Relaxed crystal structures

Ca3InN3 (P63/m), relaxed in HSE06:
{"group": "P6_3/m", "cell": {"a": 7.416, "c": 5.049}, "sites": [["Ca", "6h", 0.3387, 0.0652, 0.25], ["In", "2c", "1/3", "2/3", 0.25], ["N", "6h", 0.0679, 0.698, 0.25]]}
